Relaxed surfaces of NiAs2O6 (P-31m)

Miller indices refer to the conventional cell with roughly a = 4.8 Å, c = 4.5 Å. A slab's termination, or an adsorbate's site, needn't be the most stable one. Unless it was free, the lattice is the bulk crystal's, which may come from another functional.

A (10-12) slab with H2O added as an adsorbate (As32H2Ni16O97), relaxed in HSE06+D4 with the first 80 atoms held:
147
Lattice="9.5451 0 0 0 18.7545 0 0 0 21.608" pbc="T T F"
O 2.797 0.906 5.659
O 7.57 0.906 5.659
O 2.797 10.284 5.659
O 7.57 10.284 5.659
O 2.019 3.885 5.911
O 6.792 3.885 5.911
O 2.019 13.262 5.911
O 6.792 13.262 5.911
O 0.865 8.587 6.306
O 5.638 8.587 6.306
O 0.865 17.965 6.306
O 5.638 17.965 6.306
As 2.691 2.468 6.501
As 7.463 2.468 6.501
As 2.691 11.846 6.501
As 7.463 11.846 6.501
Ni 2.377 5.643 6.792
Ni 7.149 5.643 6.792
O 3.231 7.588 6.76
O 8.004 7.588 6.76
Ni 2.377 15.02 6.792
Ni 7.15 15.02 6.792
O 3.231 16.966 6.76
O 8.004 16.966 6.76
O 4.2 2.799 7.066
O 8.973 2.799 7.066
As 2.321 9.231 7.113
As 7.094 9.231 7.113
O 4.2 12.176 7.066
O 8.973 12.176 7.066
As 2.321 18.608 7.113
As 7.094 18.608 7.113
O 0.612 6.185 7.529
O 5.385 6.185 7.529
O 0.612 15.563 7.529
O 5.385 15.563 7.529
O 1.719 1.555 7.689
O 6.492 1.555 7.689
As 4.75 7.979 7.738
As 9.522 7.979 7.738
O 1.719 10.933 7.689
O 6.491 10.933 7.689
As 4.75 17.356 7.738
As 9.522 17.356 7.738
O 3.867 0.145 8.083
O 8.639 0.145 8.083
O 3.867 9.522 8.083
O 8.639 9.522 8.083
O 3.233 4.921 8.417
O 8.005 4.921 8.417
O 3.233 14.298 8.417
O 8.005 14.298 8.417
O 1.501 8.522 8.616
O 6.274 8.522 8.616
O 1.501 17.899 8.615
O 6.274 17.899 8.615
Ni 0.038 2.03 8.738
Ni 4.811 2.03 8.738
Ni 0.038 11.408 8.738
Ni 4.811 11.408 8.738
O 0.89 3.946 8.999
O 5.663 3.946 8.999
O 0.89 13.323 8.999
O 5.663 13.323 8.999
As 0.008 5.552 9.144
As 4.781 5.552 9.144
As 0.008 14.929 9.144
As 4.781 14.929 9.144
O 4.091 7.222 9.278
O 8.863 7.222 9.278
O 4.091 16.599 9.278
O 8.864 16.599 9.278
O 3.068 2.692 9.83
O 7.84 2.692 9.83
O 3.068 12.07 9.83
O 7.841 12.07 9.83
As 2.378 4.363 9.964
As 7.151 4.363 9.964
As 2.378 13.74 9.964
As 7.151 13.74 9.964
O 1.49 5.955 10.098
O 6.263 5.954 10.099
O 1.493 15.333 10.098
O 6.262 15.331 10.102
Ni 2.341 7.883 10.351
Ni 7.114 7.889 10.355
Ni 2.337 17.269 10.358
Ni 7.119 17.266 10.351
O 0.898 1.42 10.484
O 5.665 1.404 10.483
O 0.89 10.765 10.482
O 5.647 10.77 10.476
O 3.921 4.994 10.672
O 8.693 4.994 10.673
O 3.921 14.37 10.672
O 8.7 14.365 10.683
O 3.301 0.417 11.017
O 8.078 0.429 11.004
O 3.282 9.785 11.017
O 8.051 9.758 10.972
As 7.185 1.944 11.347
As 2.407 11.321 11.341
As 7.174 11.299 11.333
As 2.422 1.947 11.353
O 0.653 8.375 11.398
O 5.418 8.377 11.399
O 0.66 17.795 11.412
O 5.432 17.765 11.395
O 1.785 13.094 11.542
O 1.787 3.732 11.559
O 6.551 3.726 11.557
O 6.543 13.086 11.553
As 0.034 10.064 11.939
As 0.066 0.736 11.963
As 4.841 0.705 11.965
O 2.956 7.129 12.023
O 7.731 7.124 12.024
As 4.824 10.073 11.964
O 2.969 16.514 12.02
O 7.74 16.538 12.025
O 3.937 2.332 12.318
O 8.701 2.348 12.313
Ni 0.021 4.294 12.298
Ni 4.792 4.295 12.299
O 8.671 11.637 12.307
O 3.916 11.693 12.324
Ni 4.794 13.677 12.294
Ni 0.073 13.733 12.414
As 4.458 7.473 12.576
As 9.233 7.468 12.575
As 4.472 16.858 12.572
As 9.229 16.913 12.594
O 6.296 1.341 12.766
O 1.522 1.363 12.769
O 1.496 10.713 12.768
O 6.28 10.696 12.756
O 0.372 6.072 13.17
O 5.138 6.073 13.17
O 5.15 15.455 13.162
O 0.377 15.56 13.242
O 4.348 9.024 13.409
O 9.121 9.024 13.398
O 4.369 18.41 13.408
O 9.112 18.473 13.405
H 1.058 12.036 13.94
O 0.828 12.969 14.126
H 0.3 12.998 14.925

A (10-12) slab with NH3 added as an adsorbate (As32H3NNi16O96), relaxed in HSE06+D4 with the first 80 atoms held:
148
Lattice="9.5451 0 0 0 18.7545 0 0 0 21.608" pbc="T T F"
O 2.797 0.906 5.659
O 7.57 0.906 5.659
O 2.797 10.284 5.659
O 7.57 10.284 5.659
O 2.019 3.885 5.911
O 6.792 3.885 5.911
O 2.019 13.262 5.911
O 6.792 13.262 5.911
O 0.865 8.587 6.306
O 5.638 8.587 6.306
O 0.865 17.965 6.306
O 5.638 17.965 6.306
As 2.691 2.468 6.501
As 7.463 2.468 6.501
As 2.691 11.846 6.501
As 7.463 11.846 6.501
Ni 2.377 5.643 6.792
Ni 7.149 5.643 6.792
O 3.231 7.588 6.76
O 8.004 7.588 6.76
Ni 2.377 15.02 6.792
Ni 7.15 15.02 6.792
O 3.231 16.966 6.76
O 8.004 16.966 6.76
O 4.2 2.799 7.066
O 8.973 2.799 7.066
As 2.321 9.231 7.113
As 7.094 9.231 7.113
O 4.2 12.176 7.066
O 8.973 12.176 7.066
As 2.321 18.608 7.113
As 7.094 18.608 7.113
O 0.612 6.185 7.529
O 5.385 6.185 7.529
O 0.612 15.563 7.529
O 5.385 15.563 7.529
O 1.719 1.555 7.689
O 6.492 1.555 7.689
As 4.75 7.979 7.738
As 9.522 7.979 7.738
O 1.719 10.933 7.689
O 6.491 10.933 7.689
As 4.75 17.356 7.738
As 9.522 17.356 7.738
O 3.867 0.145 8.083
O 8.639 0.145 8.083
O 3.867 9.522 8.083
O 8.639 9.522 8.083
O 3.233 4.921 8.417
O 8.005 4.921 8.417
O 3.233 14.298 8.417
O 8.005 14.298 8.417
O 1.501 8.522 8.616
O 6.274 8.522 8.616
O 1.501 17.899 8.615
O 6.274 17.899 8.615
Ni 0.038 2.03 8.738
Ni 4.811 2.03 8.738
Ni 0.038 11.408 8.738
Ni 4.811 11.408 8.738
O 0.89 3.946 8.999
O 5.663 3.946 8.999
O 0.89 13.323 8.999
O 5.663 13.323 8.999
As 0.008 5.552 9.144
As 4.781 5.552 9.144
As 0.008 14.929 9.144
As 4.781 14.929 9.144
O 4.091 7.222 9.278
O 8.863 7.222 9.278
O 4.091 16.599 9.278
O 8.864 16.599 9.278
O 3.068 2.692 9.83
O 7.84 2.692 9.83
O 3.068 12.07 9.83
O 7.841 12.07 9.83
As 2.378 4.363 9.964
As 7.151 4.363 9.964
As 2.378 13.74 9.964
As 7.151 13.74 9.964
O 1.497 5.963 10.098
O 1.49 15.327 10.098
O 6.262 15.328 10.097
O 6.221 5.944 10.224
Ni 2.325 7.891 10.358
Ni 7.105 7.963 10.391
Ni 2.346 17.271 10.362
Ni 7.104 17.263 10.359
O 0.869 1.38 10.462
O 5.629 1.391 10.463
O 0.879 10.798 10.483
O 5.664 10.83 10.489
O 3.934 5.032 10.671
O 8.697 5.001 10.677
O 3.922 14.365 10.67
O 8.695 14.366 10.669
O 3.256 0.351 10.949
O 8.038 0.357 10.947
O 3.3 9.844 11.019
O 8.054 9.816 11.022
As 2.403 1.904 11.336
As 7.151 1.88 11.318
As 2.393 11.349 11.346
O 0.637 8.423 11.404
As 7.193 11.355 11.358
O 0.635 17.73 11.394
O 5.408 17.739 11.397
O 1.778 3.704 11.534
O 6.566 3.732 11.539
O 5.407 8.493 11.5
O 1.768 13.111 11.553
O 6.562 13.123 11.56
As 0.022 0.671 11.923
As 4.776 0.685 11.962
O 7.721 7.168 12.035
As 0.057 10.119 11.969
As 4.822 10.217 11.972
O 2.955 16.469 12.021
O 7.719 16.471 12.018
Ni 5.313 5.07 12.111
O 2.952 7.214 12.066
O 8.643 2.236 12.291
O 8.706 11.732 12.318
O 3.914 11.786 12.311
Ni 0.018 13.699 12.308
Ni 4.798 13.712 12.309
O 3.851 2.176 12.353
Ni 0.048 4.289 12.404
As 9.222 7.539 12.598
As 4.453 16.838 12.575
As 9.214 16.839 12.575
O 1.469 1.287 12.742
O 6.263 1.29 12.734
As 4.372 7.721 12.696
O 1.514 10.745 12.768
O 6.286 10.8 12.781
O 0.373 6.195 13.24
O 0.357 15.448 13.186
O 5.145 15.447 13.183
O 5.105 6.423 13.43
O 9.102 9.1 13.406
O 4.327 18.37 13.409
O 9.084 18.389 13.387
O 4.256 9.272 13.455
H 1.113 2.775 14.101
N 0.594 3.644 14.219
H 1.178 4.34 14.668
H 9.356 3.446 14.83
